Relaxed structures from a DFT study of these cases:
- H2 adsorbed on a full inhibitor layer of trimethoxy(propyl)silane (bound by Si(nPr)(OMe)3 + H* → SiC5H13O2* + CH4O; 2.0 per nm²) on amorphous TiO2 with 4.1 OH per nm²
- the reaction C5H13O3Si* + H2 → C5H14O3Si + H* at a full inhibitor layer of trimethoxy(propyl)silane (bound by Si(nPr)(OMe)3 + H* → SiC5H13O2* + CH4O; 2.0 per nm²) on amorphous TiO2 with 4.1 OH per nm²
- the reaction C5H13O2Si* + H2 → C5H14O2Si + H* at a full inhibitor layer of trimethoxy(propyl)silane (bound by Si(nPr)(OMe)3 + H* → SiC5H13O2* + CH4O; 2.0 per nm²) on amorphous TiO2 with 4.1 OH per nm²

They can include metastable forms and reference structures, such as a clean host or a free molecule. Learned potentials proposed many of the starting structures, and made any amorphous part.

A slab (C15H44O81Si3Ti36), relaxed in r2SCAN+rVV10 with the first 47 atoms held:
179
Lattice="13 0 0 -6.5 11.2583 0 0 0 32.5" pbc="T T F"
O 7.145 3.862 6
O -3.152 5.491 6.403
O 4.19 3.112 6.476
O 3.922 0.177 6.751
Ti 8.773 4.061 6.781
O -2.293 8.465 6.923
O 9.6 2.466 7.042
Ti 5.65 3.967 7.07
Ti -2.344 6.75 7.476
Ti 3.905 1.723 7.724
O 5.365 5.664 7.66
Ti -2.189 10.043 7.885
O -0.652 6.258 7.987
Ti 9.406 1.253 8.396
O 8.118 4.448 8.43
O 4.618 8.38 8.356
O 4.009 11.092 8.418
O 5.609 2.754 8.466
O 7.615 0.843 8.588
O 2.293 1.978 8.579
O -0.467 9.516 8.633
O -3.709 9.711 8.83
Ti 5.281 6.845 9.042
O 4.681 0.531 9.054
O -3.212 6.684 9.059
O 7.301 7.459 9.077
O 1.489 4.777 9.332
O 6.505 10.214 9.358
Ti 4.756 9.804 9.48
Ti 6.247 1.338 9.596
Ti 8.244 5.801 9.605
Ti 0.101 5.889 9.558
Ti -5.105 9.102 9.731
O 9.809 2.031 9.945
O 3.756 6.204 9.909
Ti 1.299 1.832 10.098
Ti 0.307 9.35 10.187
O 2.165 9.78 10.227
O -0.526 1.768 10.281
O 6.402 5.481 10.282
O 0.693 7.411 10.531
Ti 2.87 4.807 10.566
O -1.097 5.112 10.661
O 4.293 3.589 10.766
O 5.373 8.192 10.752
O -0.17 11.157 10.923
O 1.778 0.325 10.963
O 6.78 2.573 11.064
Ti 10.99 1.416 11.2
O 8.897 5.04 11.156
O 1.811 3.08 11.345
O -1.384 8.983 11.274
O 4.377 10.716 11.278
Ti 5.807 4.263 11.447
O -4.381 8.741 11.421
Ti -2.456 4.946 11.833
Ti 2.656 10.136 11.961
O 10.693 3.05 12.137
O 1.973 5.526 12.099
O 8.76 0.717 12.163
Ti 1.519 7.301 12.29
Ti -2.837 8.569 12.325
O 4.702 5.598 12.386
Ti 5.079 7.519 12.371
O 3.125 8.146 12.371
O 0.92 9.354 12.417
O -2.435 6.76 12.527
Ti -0.758 10.434 12.608
Ti 2.14 0.077 12.729
Ti 7.451 1.859 12.68
O -2.698 10.602 12.736
O 6.812 7.007 12.96
O 11.903 1.177 13.09
Ti 1.871 3.383 13.212
O 6.355 3.88 13.307
O 6.248 0.753 13.458
O 5.439 8.971 13.519
O 2.129 1.634 13.604
O -5.569 10.314 13.59
O -2.225 4.742 13.779
O 0.465 6.855 13.823
Ti -1.458 2.984 13.864
O 0.25 3.695 13.92
H 0.197 5.924 13.906
Ti 7.323 8.367 14.003
O -1.16 9.164 13.979
Ti 5.345 10.813 13.997
O 8.388 2.585 14.127
O -3.769 8.167 14.057
O 3.489 10.567 14.138
O 3.263 3.998 14.217
Ti 4.788 4.935 14.208
Ti -2.924 6.423 14.427
O 4.359 6.646 14.723
H 7.122 0.349 14.928
O 8.542 5.596 15.029
Ti 7.508 4.134 15.062
Ti -0.334 8.227 15.234
O 1.466 8.789 15.213
O 10.794 2.436 15.385
O -1.605 6.842 15.528
O 7.831 0.319 15.597
O 5.935 11.208 15.636
O 5.891 4.622 15.68
O 6.78 8.012 15.685
Ti 9.082 1.835 15.804
H -3.89 9.994 15.826
Ti 2.641 9.993 15.788
H 1.876 1.965 16.029
Ti 5.071 7.56 16.146
H 0.298 2.662 16.281
O 4.086 9.034 16.372
O 8.189 3.173 16.545
C 1.056 2.028 16.753
O -0.657 9.089 16.826
O 9.774 0.406 16.897
C -3.842 10.277 16.881
Si 0.294 0.358 16.968
H -3.227 11.178 16.978
H 2.824 4.168 17.05
H 10.661 0.396 17.326
H 1.171 4.723 17.31
H 5.947 0.657 17.421
H -3.365 9.464 17.427
O -5.14 10.48 17.43
H 7.96 6.976 17.49
O 4.991 6.682 17.721
C 1.99 4.15 17.758
O 1.723 9.592 17.808
H 9.796 5.32 17.896
C 1.54 2.719 18.033
H -2.621 6.981 18.034
Si 0.069 9.721 18.122
O 12.149 0.38 18.153
C 6.079 0.223 18.418
H 2.363 2.148 18.478
H 7.331 4.785 18.518
C -3.286 6.24 18.482
C 8.275 6.733 18.508
H -0.359 6.923 18.588
H 2.311 4.668 18.664
H 3.365 8.729 18.723
H 8.092 0.904 18.832
H 0.734 2.726 18.776
H 4.801 3.546 18.768
H 5.094 0.244 18.898
C 2.648 9.524 18.917
H 3.17 10.475 19.004
H 6.876 2.126 19.05
C 7.304 5.708 19.112
H 8.217 7.674 19.067
C 7.082 1.066 19.221
Si 5.56 6.323 19.201
H -2.926 6.025 19.493
H 1.124 7.231 19.525
C 0.047 7.42 19.473
O -0.227 8.82 19.452
H 5.771 10.08 19.521
C 5.859 11.168 19.486
H 0.347 0.203 19.847
C 4.724 3.845 19.82
H 2.105 9.319 19.839
O 4.584 5.25 19.962
O 5.428 7.723 20.047
H -3.622 9.823 19.994
H 11.6 0.365 20.124
H 7.637 5.423 20.119
H -2.933 9.592 20.159
H 3.842 3.369 20.25
H 5.61 3.487 20.354
H -0.43 6.998 20.358
C 7.041 0.773 20.715
H 0.745 10.979 20.925
H 6.053 0.993 21.126
H 7.772 1.375 21.259
C 5.848 7.81 21.399
H 6.936 7.711 21.482
H 5.561 8.791 21.782
H 5.372 7.041 22.014

A slab (C15H42O81Si3Ti36), relaxed in r2SCAN+rVV10 with the first 47 atoms held:
177
Lattice="13 0 0 -6.5 11.2583 0 0 0 32.5" pbc="T T F"
O 7.145 3.862 6
O -3.152 5.491 6.403
O 4.19 3.112 6.476
O 3.922 0.177 6.751
Ti 8.773 4.061 6.781
O -2.293 8.465 6.923
O 9.6 2.466 7.042
Ti 5.65 3.967 7.07
Ti -2.344 6.75 7.476
Ti 3.905 1.723 7.724
O 5.365 5.664 7.66
Ti -2.189 10.043 7.885
O -0.652 6.258 7.987
Ti 9.406 1.253 8.396
O 8.118 4.448 8.43
O 4.618 8.38 8.356
O 4.009 11.092 8.418
O 5.609 2.754 8.466
O 7.615 0.843 8.588
O 2.293 1.978 8.579
O -0.467 9.516 8.633
O -3.709 9.711 8.83
Ti 5.281 6.845 9.042
O 4.681 0.531 9.054
O -3.212 6.684 9.059
O 7.301 7.459 9.077
O 1.489 4.777 9.332
O 6.505 10.214 9.358
Ti 4.756 9.804 9.48
Ti 6.247 1.338 9.596
Ti 8.244 5.801 9.605
Ti 0.101 5.889 9.558
Ti -5.105 9.102 9.731
O 9.809 2.031 9.945
O 3.756 6.204 9.909
Ti 1.299 1.832 10.098
Ti 0.307 9.35 10.187
O 2.165 9.78 10.227
O -0.526 1.768 10.281
O 6.402 5.481 10.282
O 0.693 7.411 10.531
Ti 2.87 4.807 10.566
O -1.097 5.112 10.661
O 4.293 3.589 10.766
O 5.373 8.192 10.752
O -0.17 11.157 10.923
O 1.778 0.325 10.963
O 6.78 2.57 11.057
Ti 10.988 1.416 11.201
O 8.891 5.046 11.159
O 1.819 3.079 11.335
O -1.387 8.988 11.29
O 4.39 10.706 11.303
Ti 5.812 4.257 11.441
O -4.367 8.718 11.4
Ti -2.462 4.954 11.831
Ti 2.645 10.133 11.97
O 8.755 0.717 12.143
O 10.686 3.062 12.123
O 1.975 5.522 12.096
Ti 1.508 7.294 12.293
Ti -2.851 8.567 12.333
O 4.723 5.587 12.404
Ti 5.076 7.502 12.366
O 3.117 8.126 12.358
O 0.915 9.352 12.419
O -2.439 6.763 12.54
Ti -0.774 10.428 12.612
Ti 2.096 0.054 12.732
Ti 7.44 1.846 12.673
O -2.724 10.593 12.756
O 6.829 7.028 12.956
O 11.868 1.191 13.083
Ti 1.842 3.365 13.191
O 6.378 3.855 13.298
O -5.73 10.272 13.379
O 6.244 0.746 13.465
O 1.999 1.61 13.606
O 5.36 8.881 13.608
O -2.268 4.739 13.781
O 0.431 6.835 13.812
Ti -1.474 2.996 13.854
O 0.223 3.747 13.879
H 0.169 5.9 13.883
Ti 5.314 10.775 13.91
Ti 7.296 8.372 14.025
O -1.146 9.185 14.012
O 8.403 2.553 14.12
O -3.793 8.174 14.058
O 3.453 10.531 14.082
O 3.282 3.914 14.155
Ti 4.788 4.874 14.214
Ti -2.959 6.422 14.43
O 4.328 6.546 14.783
H 7.107 0.313 14.992
O 8.517 5.578 15.041
Ti 7.512 4.094 15.059
Ti -0.335 8.2 15.239
O 1.475 8.731 15.19
O 10.799 2.435 15.379
O -1.647 6.851 15.535
O 7.845 0.277 15.628
O 5.896 11.15 15.578
O 5.886 4.53 15.686
O 6.781 7.945 15.707
Ti 9.094 1.802 15.774
H 0.574 2.548 15.805
Ti 2.648 9.933 15.754
O -4.586 10.65 15.879
H -2.533 10.783 16.036
H 3.002 2.263 16.206
Ti 5.073 7.494 16.16
O 4.08 8.972 16.345
H 1.906 4.564 16.377
O 8.193 3.119 16.537
H -3.238 9.228 16.507
C -3.373 10.31 16.548
Si 0.684 0.234 16.559
C 0.916 2.058 16.717
H 10.884 0.335 16.75
O 9.915 0.358 16.801
O -0.583 9.053 16.852
C 2.336 2.545 17.028
C 2.374 4.057 17.225
H 3.392 4.439 17.316
H 6.012 0.649 17.49
H 0.227 2.391 17.504
H 8.042 6.676 17.573
H -3.383 10.629 17.595
O 5.04 6.637 17.749
H 9.696 4.801 17.791
O 1.806 9.598 17.782
H 2.719 2.045 17.924
H 7.397 8.983 17.979
H 1.829 4.347 18.128
H -2.555 6.372 18.089
Si 0.156 9.692 18.137
O -6.117 11.005 18.08
H 7.208 4.453 18.384
C 6.173 0.19 18.471
C 9.709 5.659 18.467
H 5.728 9.333 18.481
C 6.764 9.667 18.549
C 8.327 6.293 18.559
H -0.269 6.904 18.572
H 4.892 3.252 18.678
H 3.325 8.564 18.741
H 3.43 10.34 18.83
H 8.209 0.827 18.859
C 2.759 9.485 18.867
H 5.204 0.209 18.984
H 7.02 2.072 19.108
C 7.249 5.32 19.053
Si 5.552 6.057 19.182
H 8.369 7.163 19.224
C 7.208 1.007 19.264
H -2.955 5.307 19.446
H 1.208 7.164 19.535
C 0.137 7.378 19.471
O -0.102 8.784 19.467
H 7.061 9.643 19.597
C 4.619 3.567 19.691
O 4.492 4.975 19.797
H 2.23 9.466 19.819
H 3.656 3.12 19.942
H 7.531 4.919 20.037
O 5.497 7.358 20.178
H -0.361 6.954 20.343
H 5.373 3.193 20.389
C 7.186 0.702 20.756
H 0.853 10.899 20.956
H 6.214 0.955 21.188
H 7.949 1.272 21.289
C 5.81 7.248 21.557
H 6.859 6.972 21.705
H 5.175 6.504 22.047
H 5.639 8.219 22.022

A slab (C10H30O79Si2Ti36), relaxed in r2SCAN+rVV10 with the first 47 atoms held:
157
Lattice="13 0 0 -6.5 11.2583 0 0 0 32.5" pbc="T T F"
O 7.145 3.862 6
O -3.152 5.491 6.403
O 4.19 3.112 6.476
O 3.922 0.177 6.751
Ti 8.773 4.061 6.781
O -2.293 8.465 6.923
O 9.6 2.466 7.042
Ti 5.65 3.967 7.07
Ti -2.344 6.75 7.476
Ti 3.905 1.723 7.724
O 5.365 5.664 7.66
Ti -2.189 10.043 7.885
O -0.652 6.258 7.987
Ti 9.406 1.253 8.396
O 8.118 4.448 8.43
O 4.618 8.38 8.356
O 4.009 11.092 8.418
O 5.609 2.754 8.466
O 7.615 0.843 8.588
O 2.293 1.978 8.579
O -0.467 9.516 8.633
O -3.709 9.711 8.83
Ti 5.281 6.845 9.042
O 4.681 0.531 9.054
O -3.212 6.684 9.059
O 7.301 7.459 9.077
O 1.489 4.777 9.332
O 6.505 10.214 9.358
Ti 4.756 9.804 9.48
Ti 6.247 1.338 9.596
Ti 8.244 5.801 9.605
Ti 0.101 5.889 9.558
Ti -5.105 9.102 9.731
O 9.809 2.031 9.945
O 3.756 6.204 9.909
Ti 1.299 1.832 10.098
Ti 0.307 9.35 10.187
O 2.165 9.78 10.227
O -0.526 1.768 10.281
O 6.402 5.481 10.282
O 0.693 7.411 10.531
Ti 2.87 4.807 10.566
O -1.097 5.112 10.661
O 4.293 3.589 10.766
O 5.373 8.192 10.752
O -0.17 11.157 10.923
O 1.778 0.325 10.963
O 6.785 2.578 11.053
Ti 10.987 1.422 11.198
O 8.899 5.052 11.16
O 1.82 3.075 11.338
O -1.366 8.98 11.333
O 4.405 10.711 11.302
Ti 5.813 4.255 11.444
O -4.382 8.7 11.4
Ti -2.457 4.955 11.837
Ti 2.645 10.151 11.964
O 8.765 0.731 12.143
O 10.681 3.063 12.133
O 1.968 5.514 12.101
Ti 1.518 7.296 12.294
Ti -2.869 8.563 12.325
O 4.713 5.581 12.41
Ti 5.081 7.49 12.358
O 3.129 8.111 12.356
O 0.939 9.35 12.439
O -2.425 6.764 12.547
Ti 2.127 0.072 12.728
Ti 7.445 1.87 12.679
Ti -0.757 10.411 12.652
O -2.721 10.566 12.762
O 6.832 6.999 12.971
O 11.895 1.207 13.062
Ti 1.85 3.381 13.199
O 6.388 3.861 13.292
O 6.243 0.775 13.444
O -5.674 10.284 13.431
O 2.054 1.622 13.608
O 5.398 8.885 13.569
O -2.269 4.733 13.794
Ti 5.383 10.779 13.837
Ti -1.481 2.998 13.867
O 0.223 3.723 13.885
H 0.215 5.954 13.938
O 0.481 6.885 13.853
Ti 7.3 8.349 14.032
O 3.47 10.484 13.993
O 8.404 2.565 14.144
O -3.776 8.19 14.058
O -1.064 9.296 14.124
O 3.259 3.954 14.198
Ti 4.784 4.893 14.228
Ti -2.944 6.432 14.434
O 4.345 6.569 14.801
H 7.133 0.33 14.937
O 8.518 5.604 15.047
Ti 7.523 4.113 15.056
Ti -0.297 8.227 15.337
O 10.79 2.398 15.389
O 1.486 8.786 15.376
O -1.635 6.855 15.522
O 5.819 11.141 15.514
O 7.884 0.292 15.558
Ti 2.74 10.006 15.636
O 5.891 4.523 15.68
O 6.765 7.971 15.713
Ti 9.085 1.821 15.816
H 0.667 2.456 15.767
Ti 5.059 7.525 16.196
O -4.771 10.627 16.215
O 4.047 8.997 16.415
H 1.946 4.508 16.52
H -2.731 10.585 16.48
O 8.209 3.159 16.552
Si 0.432 0.237 16.683
C 0.671 2.061 16.784
O 9.768 0.291 16.899
H 2.818 2.205 16.982
O -0.656 8.885 17
C -3.639 10.261 16.99
H -3.619 9.17 17.084
H 10.672 0.23 17.239
H -0.224 2.477 17.262
C 1.925 2.576 17.497
C 1.952 4.101 17.535
H -1.382 8.53 17.519
H 8.205 6.949 17.552
O 5.132 6.62 17.741
H 9.975 5.181 17.752
H 5.124 3.347 17.914
H 2.833 4.487 18.05
H -3.664 10.703 17.992
H 1.068 4.486 18.052
H -2.361 6.761 18.145
H 6.867 9.029 18.105
O 6.317 11.048 18.124
H 7.564 4.632 18.258
H 1.965 2.181 18.518
C -3.084 6.007 18.465
C 8.495 6.554 18.532
C 6.293 9.743 18.703
H 5.265 9.393 18.786
C 5.1 3.336 19.009
C 7.498 5.474 18.957
Si 5.714 5.952 19.111
H 8.454 7.398 19.231
H 4.294 2.679 19.337
H 6.05 2.939 19.376
H -2.765 5.63 19.44
O 4.85 4.633 19.539
H 6.727 9.794 19.702
H 7.801 5.057 19.929
O 5.458 7.089 20.256
C 5.694 6.844 21.633
H 6.749 6.618 21.824
H 5.084 6.011 21.993
H 5.427 7.744 22.187

A molecule (C5H14O2Si), relaxed in r2SCAN+rVV10:
22
C5H14O2Si
Si -0.654 -0.581 0.246
C 0.066 2.56 -0.926
C -0.643 2.289 0.395
C -0.166 1.004 1.086
H -0.281 3.49 -1.379
H 1.145 2.649 -0.774
H -0.102 1.754 -1.643
H -0.489 3.139 1.066
H -1.723 2.234 0.224
H 0.923 1.027 1.214
H -0.578 0.944 2.099
C -0.52 -3.138 1.023
O -0.268 -1.77 1.309
H -1.59 -3.323 0.89
H -0.165 -3.732 1.865
H 0.004 -3.459 0.118
C 1.485 -0.894 -1.343
O 0.074 -0.845 -1.203
H 1.934 -1.604 -0.641
H 1.714 -1.216 -2.359
H 1.933 0.091 -1.179
H -2.099 -0.619 -0.089

A slab (C10H30O79Si2Ti36), relaxed in r2SCAN+rVV10 with the first 47 atoms held:
157
Lattice="13 0 0 -6.5 11.2583 0 0 0 32.5" pbc="T T F"
O 7.145 3.862 6
O -3.152 5.491 6.403
O 4.19 3.112 6.476
O 3.922 0.177 6.751
Ti 8.773 4.061 6.781
O -2.293 8.465 6.923
O 9.6 2.466 7.042
Ti 5.65 3.967 7.069
Ti -2.344 6.75 7.476
Ti 3.905 1.723 7.724
O 5.365 5.664 7.66
Ti -2.189 10.043 7.885
O -0.652 6.258 7.987
Ti 9.406 1.253 8.396
O 8.118 4.448 8.43
O 4.618 8.38 8.356
O 4.009 11.092 8.418
O 5.609 2.754 8.466
O 7.615 0.843 8.588
O 2.293 1.978 8.579
O -0.467 9.516 8.633
O -3.709 9.711 8.83
Ti 5.281 6.845 9.042
O 4.681 0.531 9.054
O -3.212 6.684 9.059
O 7.301 7.459 9.077
O 1.489 4.777 9.332
O 6.505 10.214 9.358
Ti 4.756 9.804 9.48
Ti 6.247 1.338 9.596
Ti 8.244 5.801 9.605
Ti 0.102 5.889 9.558
Ti -5.104 9.102 9.731
O 9.808 2.031 9.945
O 3.756 6.204 9.909
Ti 1.299 1.832 10.098
Ti 0.307 9.35 10.187
O 2.165 9.78 10.227
O -0.526 1.768 10.281
O 6.402 5.481 10.282
O 0.693 7.411 10.531
Ti 2.87 4.807 10.566
O -1.097 5.112 10.661
O 4.293 3.589 10.766
O 5.373 8.192 10.752
O -0.17 11.157 10.923
O 1.778 0.325 10.963
O 6.781 2.578 11.059
Ti 10.989 1.421 11.198
O 8.91 5.047 11.157
O 1.81 3.075 11.348
O -1.384 8.982 11.272
O 4.388 10.723 11.278
Ti 5.805 4.263 11.448
O -4.377 8.734 11.42
Ti -2.448 4.949 11.843
Ti 2.656 10.143 11.963
O 1.957 5.516 12.1
O 8.757 0.729 12.154
O 10.694 3.052 12.152
Ti 1.511 7.296 12.299
Ti -2.832 8.566 12.33
O 4.683 5.587 12.387
Ti 5.067 7.502 12.358
O 3.123 8.129 12.365
O 0.933 9.364 12.434
O -2.422 6.756 12.545
Ti -0.759 10.425 12.613
Ti 2.138 0.077 12.727
Ti 7.443 1.865 12.677
O -2.709 10.601 12.731
O 6.802 6.977 12.964
O 11.908 1.182 13.085
Ti 1.857 3.381 13.217
O 6.357 3.881 13.301
O 6.231 0.763 13.443
O 5.434 8.939 13.511
O 2.127 1.629 13.61
O -5.601 10.312 13.569
O -2.227 4.737 13.806
Ti -1.478 2.981 13.889
O 0.239 3.661 13.945
O 0.509 6.916 13.865
Ti 5.402 10.795 13.926
H 0.266 5.984 13.99
Ti 7.312 8.34 13.999
O -1.162 9.154 13.95
O 3.472 10.5 14.017
O 8.372 2.582 14.141
O -3.777 8.164 14.056
O 3.244 3.997 14.223
Ti 4.772 4.935 14.213
Ti -2.924 6.429 14.442
O 4.347 6.634 14.744
H 7.101 0.37 14.865
O 8.54 5.604 15.035
Ti 7.502 4.14 15.054
Ti -0.405 8.296 15.329
O 10.748 2.379 15.39
O 7.812 0.315 15.533
O 1.392 8.835 15.458
O -1.623 6.871 15.561
Ti 2.696 10.032 15.64
O 5.839 11.151 15.602
O 5.885 4.609 15.672
O 6.762 8.016 15.679
Ti 9.033 1.826 15.825
H 1.264 2.125 15.998
H -3.7 11.232 16.141
Ti 5.053 7.569 16.163
H -3.784 9.459 16.273
O 4.021 9.026 16.391
O 8.16 3.174 16.552
H -0.205 2.639 16.788
O -0.917 9.262 16.788
C -3.907 10.395 16.819
O 9.646 0.292 16.916
C 0.683 2.011 16.921
Si 0.112 0.262 17.017
H 2.404 4.177 17.038
H -0.379 9.985 17.126
H 10.513 0.248 17.394
O -5.219 10.46 17.364
H -3.183 10.414 17.633
O 5.074 6.69 17.718
H 4.766 3.424 17.769
H -2.971 6.115 17.842
H 7.969 7.579 17.773
H 0.927 4.6 17.905
C 1.841 4.002 17.96
C 1.502 2.523 18.11
O 11.973 0.074 18.187
H 2.423 1.938 18.201
H 7.736 5.105 18.158
H -2.629 7.763 18.362
C -3.187 6.859 18.614
H 6.266 3.197 18.69
C 8.314 7.115 18.702
C 5.195 3.405 18.775
H 2.443 4.371 18.792
H 4.481 9.663 18.911
H 0.946 2.364 19.04
C 7.521 5.827 18.955
H 6.25 9.574 19.011
Si 5.687 6.043 19.089
C 5.388 10.231 19.112
H 4.723 2.607 19.349
O 4.953 4.631 19.452
H 8.109 7.842 19.497
H -2.8 6.47 19.56
H 7.876 5.347 19.878
H 5.353 10.638 20.122
O 5.266 7.1 20.264
C 5.551 6.846 21.631
H 6.63 6.831 21.815
H 5.123 5.893 21.953
H 5.11 7.648 22.223
